Relaxed structures: PtTeSe on antimonene

In the stack, the two sheets are strained by up to about 3% to share a cell.

The stack (Pt13Sb24Se13Te13), relaxed in r2SCAN+rVV10:
63
Lattice="13.962 0 0 -6.981 12.0914 0 0 0 21.7782" pbc="T T F"
Sb 3.512 1.996 6.989
Sb 10.45 2.032 6.983
Sb 6.98 4.031 7.024
Sb 0.023 4.061 6.972
Sb -3.478 6.06 7.004
Sb 3.496 6.057 7.009
Sb 6.973 8.049 7.011
Sb 0.007 8.075 6.992
Sb -3.474 10.046 6.987
Sb 3.454 10.078 6.987
Sb -0.012 12.08 6.997
Sb 6.975 12.075 6.965
Sb 9.295 0.017 8.64
Sb -1.154 2.031 8.584
Sb 2.347 4.013 8.63
Sb -1.14 6.06 8.645
Sb 5.782 10.081 8.623
Sb -4.658 12.06 8.611
Sb 5.824 1.998 8.663
Sb 9.321 4.051 8.656
Sb 5.811 6.043 8.675
Sb 2.318 8.067 8.662
Sb 9.303 8.06 8.659
Sb -1.164 10.068 8.663
Se 0.306 8.23 12.044
Se 2.462 0.82 12.091
Se 12.651 1.706 12.106
Se 8.891 2.632 12.065
Se 5.134 3.597 12.06
Se 1.363 4.523 12.081
Se -2.397 5.424 12.066
Se 7.831 6.365 12.054
Se 4.081 7.303 12.055
Se -3.44 9.169 12.056
Se 6.784 10.088 12.084
Se 3.01 11.002 12.069
Se -0.763 11.96 12.05
Pt 1.92 6.691 13.35
Pt -1.839 7.608 13.344
Pt 0.846 10.398 13.342
Pt 0.318 0.17 13.381
Pt 10.504 1.088 13.372
Pt 6.746 2.03 13.352
Pt 2.992 2.977 13.373
Pt -0.776 3.891 13.374
Pt 9.43 4.811 13.357
Pt 5.681 5.755 13.355
Pt 8.38 8.536 13.36
Pt 4.618 9.466 13.36
Pt -2.905 11.337 13.354
Te -0.226 6.07 14.75
Te 2.463 8.858 14.747
Te -1.299 9.776 14.74
Te 8.343 0.473 14.754
Te 4.603 1.421 14.759
Te 0.847 2.351 14.77
Te 11.03 3.263 14.766
Te 7.279 4.198 14.761
Te 3.536 5.157 14.763
Te -3.979 6.974 14.755
Te 6.234 7.914 14.763
Te -5.042 10.702 14.761
Te 5.145 11.632 14.766
